Relaxed crystal structures

Y2Ni3Zn14 (R-3m), relaxed in r2SCAN:
{"group": "R-3m", "cell": {"a": 8.697, "c": 12.782}, "sites": [["Y", "6c", 0, 0, 0.3373], ["Zn", "6c", 0, 0, 0.1044], ["Ni", "9d", 0.5, 0, 0.5], ["Zn", "18f", 0.2929, 0, 0], ["Zn", "18h", 0.5021, 0.4979, 0.1513]]}

YCo2Ni3Si3 (Cmcm), relaxed in r2SCAN:
{"group": "Cmcm", "cell": {"a": 3.625, "b": 11.625, "c": 11.332}, "sites": [["Y", "4c", 0, 0.163, 0.25], ["Ni", "4a", 0, 0, 0], ["Ni", "8f", 0, 0.4523, 0.1447], ["Co", "8f", 0, 0.8061, 0.0662], ["Si", "4c", 0, 0.8882, 0.25], ["Si", "8f", 0, 0.6213, 0.038]]}

YNi3Rh2Si3 (Cmcm), relaxed in r2SCAN:
{"group": "Cmcm", "cell": {"a": 3.629, "b": 12.144, "c": 11.695}, "sites": [["Y", "4c", 0, 0.15, 0.25], ["Ni", "4a", 0, 0, 0], ["Ni", "8f", 0, 0.4595, 0.1459], ["Rh", "8f", 0, 0.8045, 0.0737], ["Si", "4c", 0, 0.8958, 0.25], ["Si", "8f", 0, 0.6163, 0.0354]]}
